Relaxed structures: Fm-3m CaSe(100) on P-4m2 InGaAs2(100) [zincblende (110)]

4 cells of CaSe(100) on 3 of InGaAs2(100), with [001] along [001]; the film is strained by +4.6% and +0.1% in the plane and −0.7% along its normal. The learned potential PET-MAD placed the film on the substrate, for up to three pairs of terminations. DFT then relaxed up to 6 Å on each side of the interface, with the rest of the substrate held and the rest of the film rigid, and the same atoms of each slab alone.

The interface (36 As, 28 Ca, 18 Ga, 18 In and 28 Se atoms), relaxed in r2SCAN+rVV10:
128
Lattice="0 5.929 0 -12.3861 0 0 0 0 57.6" pbc="T T F"
As -8.261 1.472 6.933
As -4.133 1.472 6.933
As -0.004 1.472 6.933
Ga -10.325 2.571 7.701
Ga -6.197 2.571 7.701
Ga -2.068 2.571 7.701
In -8.256 0.029 9.167
In -4.128 0.029 9.167
In 0.001 0.029 9.167
As -10.323 4.346 9.362
As -6.194 4.346 9.362
As -2.065 4.346 9.362
As -12.384 1.565 11.338
As -8.255 1.565 11.338
As -4.127 1.565 11.338
Ga -10.32 2.944 11.404
Ga -6.191 2.944 11.404
Ga -2.063 2.944 11.404
In -8.257 0 13.439
In -4.129 0 13.439
In 0 0 13.439
As -10.322 4.327 13.439
As -6.193 4.327 13.439
As -2.064 4.327 13.439
As -8.257 1.602 15.504
As -4.129 1.602 15.504
As 0 1.602 15.504
Ga -10.322 2.965 15.504
Ga -6.193 2.965 15.504
Ga -2.064 2.965 15.504
In -8.257 0 17.568
In -4.129 0 17.568
In 0 0 17.568
As -10.322 4.327 17.568
As -6.193 4.327 17.568
As -2.064 4.327 17.568
As -8.257 1.602 19.632
As -4.129 1.602 19.632
As 0 1.602 19.632
Ga -10.322 2.965 19.632
Ga -6.193 2.965 19.632
Ga -2.064 2.965 19.632
In -8.257 0 21.697
In -4.129 0 21.697
In 0 0 21.697
As -10.322 4.327 21.697
As -6.193 4.327 21.697
As -2.064 4.327 21.697
As -8.257 1.602 23.761
As -4.129 1.602 23.761
As 0 1.602 23.761
Ga -10.322 2.965 23.761
Ga -6.193 2.965 23.761
Ga -2.064 2.965 23.761
As -10.352 4.327 25.81
As -6.189 4.316 25.804
As -2.046 4.329 25.814
In -8.274 5.896 25.788
In -4.111 5.924 25.821
In -0.009 0.056 25.894
Ga -6.201 2.913 27.837
As -8.29 1.585 27.861
As -4.106 1.62 27.899
Ga -10.343 3.021 27.908
Ga -2.054 3.07 27.944
As -0.011 1.658 28.008
In -8.249 5.504 29.467
In -4.197 5.566 29.557
In -12.365 5.756 29.904
As -6.211 4.026 29.997
As -10.349 4.139 30.085
As -2.061 4.221 30.108
Se -12.107 0.025 32.793
Ca -12.053 2.945 32.959
Ca -5.878 2.887 33.026
Se -5.847 5.88 32.992
Se -8.933 2.785 33.076
Se -2.819 2.764 33.123
Ca -8.919 5.772 33.117
Ca -2.822 5.757 33.112
Se -12.067 2.89 35.894
Ca -8.963 2.84 35.958
Ca -2.798 2.834 35.973
Se -5.887 2.875 35.968
Se -9.011 5.803 35.965
Ca -5.865 5.838 35.951
Se -2.753 5.795 35.981
Ca -12.087 5.854 35.952
Ca -12.074 2.858 38.888
Se -8.978 2.858 38.888
Ca -5.881 2.858 38.888
Se -2.785 2.858 38.888
Se -12.074 5.823 38.888
Ca -8.978 5.823 38.888
Se -5.881 5.823 38.888
Ca -2.785 5.823 38.888
Se -12.074 2.858 41.83
Ca -8.978 2.858 41.83
Se -5.881 2.858 41.83
Ca -2.785 2.858 41.83
Ca -12.074 5.823 41.83
Se -8.978 5.823 41.83
Ca -5.881 5.823 41.83
Se -2.785 5.823 41.83
Ca -12.074 2.858 44.77
Se -8.978 2.858 44.77
Ca -5.881 2.858 44.77
Se -2.785 2.858 44.77
Se -12.074 5.823 44.77
Ca -8.978 5.823 44.77
Se -5.881 5.823 44.77
Ca -2.785 5.823 44.77
Se -12.075 2.86 47.687
Ca -8.971 2.86 47.73
Se -5.883 2.86 47.687
Ca -2.777 2.86 47.73
Ca -12.067 5.825 47.73
Se -8.979 5.825 47.687
Ca -5.874 5.825 47.73
Se -2.786 5.825 47.687
Ca -12.07 2.86 50.559
Ca -5.877 2.86 50.559
Ca -8.973 5.825 50.559
Ca -2.78 5.825 50.559
Se -8.976 2.861 50.671
Se -2.783 2.861 50.671
Se -12.072 5.826 50.671
Se -5.879 5.826 50.671

The strained slab of Fm-3m CaSe(100) alone (28 Ca and 28 Se atoms), relaxed in r2SCAN+rVV10:
56
Lattice="0 5.929 0 -12.3861 0 0 0 0 30.72" pbc="T T F"
Se -8.987 2.854 6.517
Se -2.793 2.854 6.521
Se -12.082 5.817 6.52
Se -5.889 5.818 6.517
Ca -12.08 2.851 6.633
Ca -5.887 2.852 6.633
Ca -8.982 5.817 6.633
Ca -2.79 5.817 6.633
Ca -8.984 2.849 9.46
Se -12.084 2.852 9.503
Se -5.89 2.852 9.503
Ca -2.79 2.852 9.46
Ca -12.078 5.816 9.461
Se -8.988 5.817 9.503
Ca -5.884 5.817 9.46
Se -2.793 5.817 9.503
Ca -12.083 2.851 12.42
Se -8.986 2.851 12.42
Ca -5.89 2.851 12.42
Se -2.793 2.851 12.42
Se -12.083 5.815 12.42
Ca -8.986 5.815 12.42
Se -5.89 5.815 12.42
Ca -2.793 5.815 12.42
Se -12.083 2.851 15.361
Ca -8.986 2.851 15.361
Se -5.89 2.851 15.361
Ca -2.793 2.851 15.361
Ca -12.083 5.815 15.361
Se -8.986 5.815 15.361
Ca -5.89 5.815 15.361
Se -2.793 5.815 15.361
Ca -12.083 2.851 18.302
Se -8.986 2.851 18.302
Ca -5.89 2.851 18.302
Se -2.793 2.851 18.302
Se -12.083 5.815 18.302
Ca -8.986 5.815 18.302
Se -5.89 5.815 18.302
Ca -2.793 5.815 18.302
Se -12.084 2.852 21.219
Se -5.891 2.852 21.219
Se -8.988 5.817 21.219
Se -2.795 5.817 21.219
Ca -8.979 2.852 21.262
Ca -2.786 2.852 21.262
Ca -12.076 5.817 21.262
Ca -5.883 5.817 21.262
Ca -12.079 2.853 24.091
Ca -5.886 2.853 24.091
Ca -8.982 5.817 24.091
Ca -2.789 5.817 24.091
Se -8.985 2.854 24.203
Se -2.792 2.854 24.203
Se -12.081 5.818 24.203
Se -5.888 5.818 24.203

The interface (36 As, 28 Ca, 18 Ga, 18 In and 28 Se atoms), relaxed in r2SCAN+rVV10:
128
Lattice="0 5.929 0 -12.3861 0 0 0 0 57.6" pbc="T T F"
As -10.328 4.101 6.854
As -6.199 4.101 6.854
As -2.07 4.101 6.854
In -8.263 5.509 7.492
In -4.135 5.509 7.492
In -0.006 5.509 7.492
As -8.257 1.605 9.1
As -4.128 1.605 9.1
As 0 1.605 9.1
Ga -10.32 2.978 9.054
Ga -6.192 2.978 9.054
Ga -2.063 2.978 9.054
As -10.321 4.307 11.169
As -6.193 4.307 11.169
As -2.064 4.307 11.169
In -8.256 5.923 11.192
In -4.128 5.923 11.192
In 0.001 5.923 11.192
As -8.257 1.602 13.241
As -4.129 1.602 13.241
As 0 1.602 13.241
Ga -10.322 2.965 13.241
Ga -6.193 2.965 13.241
Ga -2.064 2.965 13.241
In -8.257 0 15.306
In -4.129 0 15.306
In 0 0 15.306
As -10.322 4.327 15.306
As -6.193 4.327 15.306
As -2.064 4.327 15.306
As -8.257 1.602 17.37
As -4.129 1.602 17.37
As 0 1.602 17.37
Ga -10.322 2.965 17.37
Ga -6.193 2.965 17.37
Ga -2.064 2.965 17.37
In -8.257 0 19.435
In -4.129 0 19.435
In 0 0 19.435
As -10.322 4.327 19.435
As -6.193 4.327 19.435
As -2.064 4.327 19.435
As -8.257 1.602 21.499
As -4.129 1.602 21.499
As 0 1.602 21.499
Ga -10.322 2.965 21.499
Ga -6.193 2.965 21.499
Ga -2.064 2.965 21.499
In -8.257 0 23.563
In -4.129 0 23.563
In 0 0 23.563
As -10.322 4.327 23.563
As -6.193 4.327 23.563
As -2.064 4.327 23.563
Ga -6.199 2.927 25.575
Ga -2.056 2.945 25.597
Ga -10.326 2.965 25.622
As -12.383 1.57 25.685
As -8.263 1.57 25.667
As -4.128 1.571 25.654
As -6.197 4.282 27.633
As -2.078 4.359 27.637
As -10.309 4.399 27.667
In -8.212 0.031 27.824
In -4.163 0.001 27.785
In -0.014 0.044 27.862
Ga -6.19 2.482 29.269
Ga -2.1 2.591 29.303
Ga -10.3 2.661 29.379
As -4.125 1.398 30.037
As -8.269 1.453 30.076
As -0.005 1.557 30.06
Se -9.757 2.864 32.973
Se -6.604 5.728 33.034
Ca -6.619 2.778 33.135
Ca -0.438 2.751 33.133
Se -3.498 2.87 33.065
Se -0.449 5.692 33.097
Ca -9.712 5.809 33.09
Ca -3.532 5.816 33.091
Ca -9.737 2.818 35.975
Se -6.64 2.793 35.999
Ca -3.517 2.82 35.992
Se -0.422 2.78 36.021
Ca -0.443 5.746 35.991
Se -9.713 5.784 35.983
Ca -6.617 5.758 35.977
Se -3.539 5.786 36.005
Se -9.723 2.803 38.928
Ca -6.626 2.803 38.928
Se -3.53 2.803 38.928
Ca -0.433 2.803 38.928
Ca -9.723 5.768 38.928
Se -6.626 5.768 38.928
Ca -3.53 5.768 38.928
Se -0.433 5.768 38.928
Ca -9.723 2.803 41.869
Se -6.626 2.803 41.869
Ca -3.53 2.803 41.869
Se -0.433 2.803 41.869
Se -9.723 5.768 41.869
Ca -6.626 5.768 41.869
Se -3.53 5.768 41.869
Ca -0.433 5.768 41.869
Se -9.723 2.803 44.81
Ca -6.626 2.803 44.81
Se -3.53 2.803 44.81
Ca -0.433 2.803 44.81
Ca -9.723 5.768 44.81
Se -6.626 5.768 44.81
Ca -3.53 5.768 44.81
Se -0.433 5.768 44.81
Se -6.628 2.805 47.727
Se -0.435 2.805 47.727
Se -9.724 5.769 47.727
Se -3.531 5.769 47.727
Ca -9.716 2.805 47.769
Ca -3.523 2.805 47.769
Ca -6.619 5.769 47.769
Ca -0.426 5.769 47.769
Ca -6.622 2.805 50.598
Ca -0.429 2.805 50.598
Ca -9.719 5.77 50.598
Ca -3.526 5.77 50.598
Se -9.721 2.806 50.71
Se -3.528 2.806 50.71
Se -6.624 5.771 50.71
Se -0.431 5.771 50.71
